Relaxed structures: amorphous Ta60Al34Zr6 oxide

A learned potential made each cell by melting and quenching, and DFT then relaxed it at 0 K.

A cell of the glass, with its volume free (Al11O68Ta19Zr2), relaxed in r2SCAN+rVV10:
100
Lattice="11.1035 0 0 0 11.1035 0 0 0 11.1035" pbc="T T T"
O 7.92 10.543 0.446
O 6.188 3.805 0.596
Al 2.138 6.661 0.624
O 1.036 8.03 0.738
Ta 5.997 10.327 0.663
O 10.389 0.003 0.922
O 7.194 6.381 1.006
O 1.004 2.819 1.126
Al 0.735 0.983 1.162
O 6.083 1.128 1.181
O 9.245 8.586 1.358
Al 6.838 4.901 1.75
O 4.488 10.158 1.792
Al 7.747 7.724 1.889
Al 9.19 10.345 2.039
O 2.484 6.141 2.214
O 6.69 9.174 2.156
O 8.494 0.807 2.604
O 4.91 7.342 2.571
O 1.627 1.033 2.678
O 8.142 4.188 2.88
Ta 1.455 3.146 3.049
O 3.33 3.736 3.195
O 5.762 4.879 3.272
Ta 4.859 9.05 3.323
O 7.847 7.055 3.5
Ta 8.445 2.298 3.6
O 10.558 2.497 3.557
Zr 3.812 5.974 3.573
O 9.911 9.863 3.626
O 0.728 4.744 3.711
O 3.004 9.774 3.67
O 6.524 2.261 3.8
O 4.093 1.47 3.966
Ta 2.583 0.347 4.351
Ta 4.956 3.132 4.415
Ta 7.608 5.505 4.47
O 1.715 2.313 4.827
O 10.892 7.486 4.76
O 4.031 7.756 4.794
O 5.82 9.761 4.78
O 0.681 0.077 5.089
O 9.326 5.384 5.109
Ta 10.861 9.378 5.149
O 8.979 1.716 5.314
O 4.312 4.86 5.317
Ta 0.164 5.692 5.334
Ta 10.923 1.968 5.529
O 2.116 6.23 5.516
O 6.98 3.954 5.584
O 6.659 6.59 5.865
O 3.378 0.004 6.031
O 11.073 3.726 6.118
O 1.52 8.897 6.148
O 4.5 2.673 6.303
Ta 2.976 7.803 6.34
Al 5.818 9.822 6.513
O 9.819 9.685 6.606
Al 4.239 1.114 7.013
O 5.877 0.389 7.208
O 0.007 6.099 7.181
O 4.558 8.788 7.246
O 7.26 9.073 7.248
Al 7.336 4.05 7.315
Zr 4.043 4.626 7.318
O 10.701 1.351 7.359
Ta 7.193 7.134 7.559
O 8.196 2.603 7.848
O 8.283 5.502 7.809
O 3.453 6.643 7.875
O 5.791 4.443 8.027
Al 8.923 9.56 8.121
Al 7.146 1.176 8.228
O 8.912 7.759 8.317
O 3.19 1.21 8.4
O 2.772 4.006 8.725
Ta 10.107 2.516 8.751
Ta 10.108 6.228 8.783
O 8.219 11.047 8.802
O 5.955 6.948 8.897
O 10.229 4.346 9.12
O 2.946 9.309 9.225
O 0.298 7.532 9.287
O 6.164 2.004 9.397
Ta 4.349 7.934 9.356
O 0.768 2.371 9.534
O 9.964 9.671 9.753
Ta 2.975 11.089 9.758
O 9.383 1.744 10.243
O 5.553 9.072 10.348
Ta 1.951 3.574 10.354
Al 9.193 0.014 10.49
O 4.606 0.271 10.559
O 9.636 6.56 10.698
O 3.552 7.042 10.724
O 1.457 5.26 10.892
Ta 10.538 8.184 10.945
O 1.693 0.285 11.004
Ta 5.385 2.306 11.036
O 3.527 2.793 11.098

A cell of the glass, with its volume free (Al11O68Ta19Zr2), relaxed in r2SCAN+rVV10:
100
Lattice="10.9624 0 0 0 10.9624 0 0 0 10.9624" pbc="T T T"
Ta 2.349 4.846 0.079
O 8.447 9.17 0.104
O 1.295 10.292 0.174
O 6.601 3.695 0.264
Ta 1.983 8.609 0.371
O 2.78 6.584 0.467
O 9.22 4.404 0.601
Ta 8.04 0.023 0.681
O 9.963 0.338 0.66
O 5.925 10.663 1.047
O 3.67 9.312 1.101
O 8.434 1.965 1.497
O 4.047 3.454 1.462
O 0.871 1.591 1.664
O 1.685 4.153 1.681
O 10.11 6.484 1.803
Ta 5.816 3.901 1.933
O 0.981 8.278 1.945
O 5.361 5.775 2.076
Al 10.087 1.579 2.222
O 3.545 0.892 2.305
Ta 2.43 2.421 2.341
Ta 9.374 4.798 2.435
O 8.062 10.639 2.469
Zr 4.675 10.278 2.727
O 10.23 3.261 2.929
O 6.211 8.515 3.096
O 5.999 2.514 3.202
O 7.554 4.713 3.167
Ta 10.764 7.49 3.31
Ta 4.974 7.026 3.447
O 10.313 0.694 3.748
O 3.734 8.65 3.658
O 9.411 8.614 3.808
O 3.374 6.011 3.983
O 10.133 5.755 4.111
Zr 7.662 9.682 4.144
O 2.294 2.509 4.168
O 5.819 10.869 4.217
O 1.246 7.674 4.598
O 5.921 6.303 4.821
O 7.974 0.835 5.004
Ta 6.232 1.765 5.022
Al 7.096 5.012 4.956
Al 2.535 8.852 4.963
O 2.623 10.572 5.268
Ta 9.914 1.213 5.466
O 4.441 1.787 5.465
O 1.046 4.798 5.533
O 6.639 3.472 5.598
Ta 2.522 5.902 5.674
O 9.584 3.101 5.815
Ta 2.588 1.395 5.868
O 7.111 8.985 5.939
O 8.33 5.544 6.001
O 0.718 1.526 6.123
Ta 10.082 4.939 6.079
O 3.285 7.75 6.137
O 9.775 10.622 6.545
O 3.757 4.834 6.567
O 10.473 6.899 6.613
O 6.408 0.61 7.206
O 1.315 9.145 7.321
O 4.513 9.342 7.534
Ta 6.309 9.651 7.456
O 2.971 1.788 7.647
O 1.895 6.428 7.638
Al 10.757 9.929 7.807
O 10.516 4.821 7.989
Ta 2.832 8.249 8.075
Al 4.186 5.146 8.214
Ta 0.086 6.794 8.355
O 7.061 7.979 8.394
O 5.906 5.322 8.59
O 9.902 8.546 8.602
O 4.116 6.867 8.715
O 5.538 2.76 8.809
O 0.184 0.265 8.905
Al 6.225 1.131 8.982
Al 3.651 2.26 9.222
O 8.347 3.798 9.316
Al 6.645 3.997 9.391
Al 5.847 6.928 9.363
O 6.527 10.278 9.358
O 3.469 4.158 9.511
O 1.321 7.823 9.612
O 4.556 0.759 9.729
O 9.691 6.343 9.737
O 3.179 9.339 9.651
Al 10.013 4.447 9.782
Ta 8.411 7.779 9.82
O 0.788 5.056 10.116
O 7.58 1.369 10.186
O 10.32 2.615 10.297
O 2.218 2.083 10.383
Ta 0.571 1.09 10.509
O 7.251 6.498 10.465
O 5.446 8.21 10.47
Ta 4.852 9.93 10.521
Al 8.497 2.809 10.878

A cell of the glass, with its volume free (Al11O68Ta19Zr2), relaxed in r2SCAN+rVV10:
100
Lattice="11.2193 0 0 0 11.2193 0 0 0 11.2193" pbc="T T T"
O 7.229 6.667 0.067
O 10.022 2.963 0.18
O 5.846 8.838 0.264
O 1.192 8.618 0.392
O 6.424 1.412 0.743
O 1.182 3.874 0.842
Al 2.59 4.901 0.754
Ta 8.084 2.718 0.881
O 6.339 3.924 1.039
O 4.012 10.149 1.126
O 10.941 6.17 1.18
O 8.652 4.658 1.314
Ta 10.726 4.338 1.449
Ta 4.871 2.474 1.507
O 3.809 3.951 1.498
Ta 6.929 5.683 1.633
Al 1.007 7.266 1.576
Ta 0.171 9.955 1.618
O 5.041 6.444 1.836
O 2.299 6.155 2.059
Ta 5.403 8.495 2.128
O 1.526 10.96 2.392
O 7.149 7.665 2.495
O 9.702 10.103 2.496
O 3.905 1.21 2.641
O 8.474 2.233 2.63
O 3.517 8.404 2.633
O 0.456 8.419 2.741
Ta 3.377 10.698 2.796
O 5.771 2.721 3.199
O 10.747 3.779 3.224
O 5.553 10.154 3.16
O 7.066 5.241 3.547
Ta 3.674 6.495 3.491
O 1.672 1.912 4.136
O 4.229 4.859 4.063
O 5.219 7.502 4.173
O 8.077 0.092 4.3
Al 8.474 1.807 4.343
Ta 9.189 9.502 4.267
O 9.191 7.634 4.353
O 3.308 10.107 4.627
Al 6.486 10.603 4.593
Ta 5.844 3.804 4.723
Zr 7.171 7.018 4.722
Ta 0.521 3.018 4.816
O 1.243 4.857 4.971
O 2.594 7.13 5.012
O 7.328 9.117 4.964
O 9.952 1.991 5.312
O 7.312 2.699 5.346
O 10.475 10.135 5.421
O 5.691 0.254 5.831
O 4.653 2.883 5.869
O 6.158 5.396 5.878
Ta 2.672 8.99 5.962
Ta 1.156 6.156 6.29
O 0.897 8.114 6.345
O 0.644 2.747 6.712
O 7.629 7.096 6.741
O 1.74 10.382 6.812
O 10.617 5.922 7.026
Ta 5.523 1.638 7.054
Al 10.404 1.886 7.075
O 3.962 8.443 7.137
Ta 11.156 9.786 7.342
O 9.696 8.568 7.359
Al 6.267 5.196 7.615
O 2.24 5.721 7.671
O 6.266 3.412 7.816
Ta 9.093 6.811 7.795
O 10.567 0.311 7.992
O 4.068 1.017 8.006
O 7.039 1.058 8.25
O 7.971 5.116 8.317
O 9.475 2.557 8.408
O 4.816 5.901 8.437
Al 7.896 3.318 8.597
Al 4.531 7.671 8.6
O 6.192 8.164 8.855
O 0.643 9.058 8.908
O 3.315 3.317 8.98
Al 3.271 5.034 8.961
Ta 2.987 1.558 9.566
O 8.934 7.443 9.565
O 1.13 1.814 9.741
O 3.566 8.456 9.862
O 5.422 11.051 10.004
Ta 7.058 0.66 10.132
Zr 10.496 1.283 10.109
Al 1.888 9.202 10.076
O 7.935 10.107 10.108
O 2.73 10.772 10.085
O 7.402 2.771 10.164
Ta 7.351 8.311 10.24
O 2.819 5.676 10.477
Al 4.313 9.923 10.656
O 8.726 0.967 11.216
O 3.864 1.791 11.169
O 11.083 10.904 11.194

A cell of the glass, with its volume free (Al11O68Ta19Zr2), relaxed in r2SCAN+rVV10:
100
Lattice="11.1693 0 0 0 11.1693 0 0 0 11.1693" pbc="T T T"
O 5.175 4.132 0.033
Al 4.731 0.015 0.292
O 0.313 2.682 0.377
O 6.702 8.77 0.497
O 3.25 6.545 0.626
O 9.174 7.67 0.57
O 6.538 0.227 0.674
Ta 7.271 7.067 0.772
O 8.008 2.845 0.924
Ta 2.534 8.193 0.887
O 3.921 9.581 0.909
O 2.458 4.032 1.063
Ta 10.289 6.409 1.362
Ta 4.091 4.875 1.517
O 5.681 6.253 1.502
Al 7.675 1.221 1.594
O 8.496 5.493 1.6
O 0.763 7.52 1.654
O 4.214 0.563 1.998
Ta 0.978 3.383 2.147
O 10.895 4.759 2.239
O 9.077 0.597 2.308
Ta 7.766 3.878 2.477
O 4.504 3.348 2.658
O 2.325 8.931 2.735
O 0.552 1.718 2.784
O 6.705 2.088 2.869
O 7.347 7.437 3.008
O 10.025 7.415 3.135
Ta 4.072 9.984 3.064
Al 5.037 1.632 3.174
O 3.966 5.764 3.211
Al 10.449 0.643 3.312
O 4.918 8.391 3.299
O 6.428 4.84 3.444
Al 5.624 6.734 3.376
O 0.047 10.243 3.358
Ta 0.493 8.5 3.533
O 2.004 3.8 3.703
O 8.903 3.401 3.823
O 5.56 10.998 3.97
Ta 8.394 8.119 4.439
O 8.201 10.031 4.356
Zr 4.717 4.329 4.615
O 3.126 10.551 4.597
O 4.209 2.025 4.766
O 10.183 1.326 4.975
O 1.218 7.58 5.019
Al 8.689 2.25 5.117
Al 1.48 4.342 5.22
O 0.026 5.247 5.156
O 5.348 6.283 5.161
O 10.221 8.655 5.215
O 7.355 1.2 5.474
Ta 6.798 10.626 5.521
O 8.862 6.59 5.578
O 6.838 8.393 5.58
Ta 10.732 6.85 5.931
Ta 3.449 0.739 5.981
O 6.212 3.76 6.028
O 3.091 4.769 5.957
O 1.585 0.741 6.119
Al 5.895 7.192 6.546
O 8.919 3.142 6.643
O 1.142 3.333 6.621
O 4.971 10.841 6.692
Zr 11.085 1.623 6.832
O 7.459 10.267 7.297
O 3.564 2.146 7.376
Ta 7.407 4.023 7.39
O 6.894 5.952 7.449
O 9.697 0.413 7.539
Ta 2.811 3.942 7.705
O 5.118 8.15 7.72
O 10.961 6.535 7.753
Al 4.77 9.753 8.187
O 2.985 10.095 8.211
O 8.708 8.071 8.271
Ta 9.071 9.956 8.302
O 4.447 4.517 8.422
O 11.043 9.536 8.54
O 0.865 0.844 8.572
O 8.963 5.044 8.571
O 1.631 5.106 8.648
Al 7.997 6.576 8.699
O 6.634 3.011 8.801
O 11.05 3.119 8.949
Ta 10.909 5.047 9.024
Ta 1.46 10.218 9.237
O 2.758 3.006 9.645
Ta 4.925 3.091 9.72
O 5.387 10.262 9.792
O 8.484 10.429 9.974
Ta 1.206 2.04 10.09
O 7.204 6.402 10.225
O 4.573 1.46 10.472
O 1.735 8.739 10.476
O 1.758 0.303 10.746
Al 6.929 10.15 10.666
O 10.859 5.71 10.755

A cell of the glass, with its volume free (Al10O69Ta20Zr2), relaxed in r2SCAN+rVV10:
101
Lattice="10.9564 0 0 0 10.9564 0 0 0 10.9564" pbc="T T T"
O 8.743 3.184 0.325
Ta 1.477 0.338 0.387
O 1.055 9.44 0.391
O 8.115 0.551 0.534
Al 0.773 5.739 0.457
O 10.814 7.232 0.635
O 6.631 9.249 0.58
O 0.002 1.425 0.708
Ta 4.997 8.445 0.889
O 9.376 9.124 1.007
Ta 3.91 2.621 1.077
O 4.291 4.53 1.227
Ta 9.289 1.814 1.616
Al 7.873 9.939 1.593
O 2.203 2.835 1.766
O 8.94 5.814 1.867
O 5.178 1.674 1.995
O 1.094 5.234 2.098
O 2.161 0.141 2.163
O 5.125 7.078 2.16
Ta 9.602 7.443 2.257
O 4.271 9.554 2.254
O 10.118 3.404 2.415
O 6.816 4.736 2.405
O 7.855 2.467 2.815
Al 0.91 3.539 2.826
Al 8.489 4.318 2.773
O 9.778 0.445 2.871
O 2.121 7.939 2.855
O 8.183 8.553 3.008
O 7.118 10.777 2.988
Ta 5.248 5.394 3.072
Al 6.446 1.44 3.199
Ta 2.649 9.683 3.337
O 10.702 7.105 3.638
O 3.434 5.915 3.83
O 0.807 2.007 3.9
O 4.803 3.621 3.874
Ta 1.66 6.283 3.875
O 0.79 10.032 4.166
Al 7.679 9.686 4.271
O 1.383 4.319 4.436
O 8.905 4.739 4.475
Ta 10.658 0.52 4.567
O 6.009 6.085 4.685
O 6.022 1.434 4.887
O 3.406 10.192 4.954
O 9.056 10.371 5.183
Al 1.667 2.722 5.337
O 9.463 2.126 5.451
O 1.502 7.276 5.508
O 6.703 9.115 5.529
O 3.279 1.957 5.573
Ta 5.003 2.855 5.608
Ta 8.689 3.717 5.969
O 1.112 0.879 6.068
O 6.83 3.744 6.137
O 4.215 4.59 6.269
Al 2.864 0.155 6.413
Ta 5.412 6.007 6.488
O 4.513 7.616 6.694
O 1.032 3.213 6.934
Al 9.005 10.09 6.934
O 10.048 8.654 7.045
Ta 0.868 8.111 7.108
Zr 5.616 9.313 7.106
O 1.937 9.598 7.12
O 7.14 6.489 7.309
O 9.985 0.46 7.496
O 4.394 10.861 7.459
O 5.108 2.468 7.623
O 9.528 4.352 7.602
O 0.913 6.183 7.676
O 7.469 10.527 7.722
Ta 0.576 1.306 8.017
O 2.588 1.343 8.041
Ta 0.83 4.49 8.355
O 5.204 5.596 8.549
O 6.214 8.525 8.847
Ta 4.305 1.46 8.884
O 8.146 2.145 8.964
O 10.842 2.72 9.099
O 2.458 4.351 9.17
Ta 6.829 6.776 9.177
O 0.766 8.196 9.202
O 0.913 0.183 9.477
Ta 7.671 0.434 9.472
Ta 9.049 3.817 9.585
O 9.195 10.129 9.572
O 5.811 0.512 9.702
O 7.691 5.024 9.659
O 8.676 7.451 9.691
O 10.758 4.941 10.098
O 4.524 3.086 10.167
Zr 4.088 5.21 10.182
Ta 10.031 8.589 10.209
Al 2.019 8.174 10.525
O 3.627 8.808 10.563
O 5.498 6.731 10.676
O 3.161 1.162 10.751
O 2.315 6.421 10.769

A cell of the glass, with its volume free (Al11O68Ta19Zr2), relaxed in r2SCAN+rVV10:
100
Lattice="10.9503 0 0 0 10.9503 0 0 0 10.9503" pbc="T T T"
O 0.355 6.79 0.137
O 0.054 2.172 0.19
O 1.367 4.465 0.26
Ta 10.525 5.13 0.32
Ta 5.274 8.575 0.411
Ta 2.938 5.529 0.627
O 4.017 7.289 0.722
Ta 7.841 0.401 1.055
O 6.769 4.016 1.088
O 7.077 7.922 1.093
O 9.765 0.327 1.325
O 2.237 0.379 1.434
O 0.395 9.242 1.527
Ta 0.724 1.366 1.747
O 3.753 4.314 1.804
O 5.093 9.916 1.764
O 10.052 4.757 2.14
O 6.92 1.484 2.199
O 2.059 6.293 2.206
O 8.104 9.865 2.442
Al 6.836 3.17 2.568
Ta 10.077 9.81 2.719
O 1.319 2.773 2.793
O 2.871 8.845 2.847
O 4.044 1.684 2.859
Ta 3.667 10.797 2.914
Ta 7.479 7.906 3.031
O 9.618 7.899 3.009
O 7.81 6.015 3.182
Al 3.876 3.377 3.255
O 10.877 0.62 3.415
O 8.102 3.374 3.837
O 5.619 3.577 3.789
Ta 9.221 4.918 3.83
Ta 2.401 7.347 3.771
O 5.795 7.875 3.759
O 3.914 6.167 4.159
O 2.371 10.897 4.237
O 5.041 10.566 4.345
Al 1.265 3.116 4.514
O 10.783 9.554 4.533
O 2.913 3.721 4.725
O 10.932 4.302 4.755
O 0.726 7.079 4.774
O 8.125 8.539 4.796
Al 10.014 7.965 4.861
Al 0.833 0.025 5.036
O 9.447 6.248 5.243
Ta 6.523 3.227 5.512
Ta 4.856 7.228 5.463
O 3.2 8.195 5.465
O 1.075 1.765 5.644
O 6.6 1.374 5.797
Al 0.231 5.696 5.958
O 6.522 6.408 5.973
Ta 5.368 10.822 6.124
O 7.932 4.191 6.31
O 5.056 3.712 6.408
Al 3.365 4.432 6.38
O 5.816 8.92 6.376
O 3.726 0.552 6.527
O 1.863 5.454 6.588
O 9.715 8.441 6.613
Zr 7.694 7.831 6.681
O 0.889 10.55 6.871
O 4.122 6.08 6.95
Ta 2.055 1.411 7.4
O 2.752 3.083 7.429
O 10.323 5.109 7.384
O 0.767 7.613 7.85
Ta 2.517 6.909 7.936
O 8.994 2.571 7.984
Ta 8.745 4.492 8.054
Zr 10.661 9.359 8.06
O 6.053 0.19 8.216
O 3.317 8.586 8.168
O 8.215 6.466 8.357
O 7.831 8.956 8.379
O 0.615 1.655 8.608
O 9.318 0.105 8.851
O 3.062 0.525 8.911
Al 7.579 10.567 8.962
O 7.006 4.177 9.06
Al 2.811 9.754 9.327
Al 4.791 0.518 9.45
Ta 9.902 1.916 9.498
O 2.54 6.247 9.628
O 9.814 4.017 9.806
O 6.096 7.674 9.817
O 1.157 9.467 9.78
Ta 7.992 7.513 9.986
O 9.622 8.623 10.108
O 4.336 9.903 10.237
O 5.254 1.938 10.302
Ta 5.876 3.703 10.434
O 4.445 4.822 10.373
O 7.025 10.259 10.646
O 8.276 1.691 10.671
O 8.779 6.102 10.933
Al 0.236 8.498 10.923
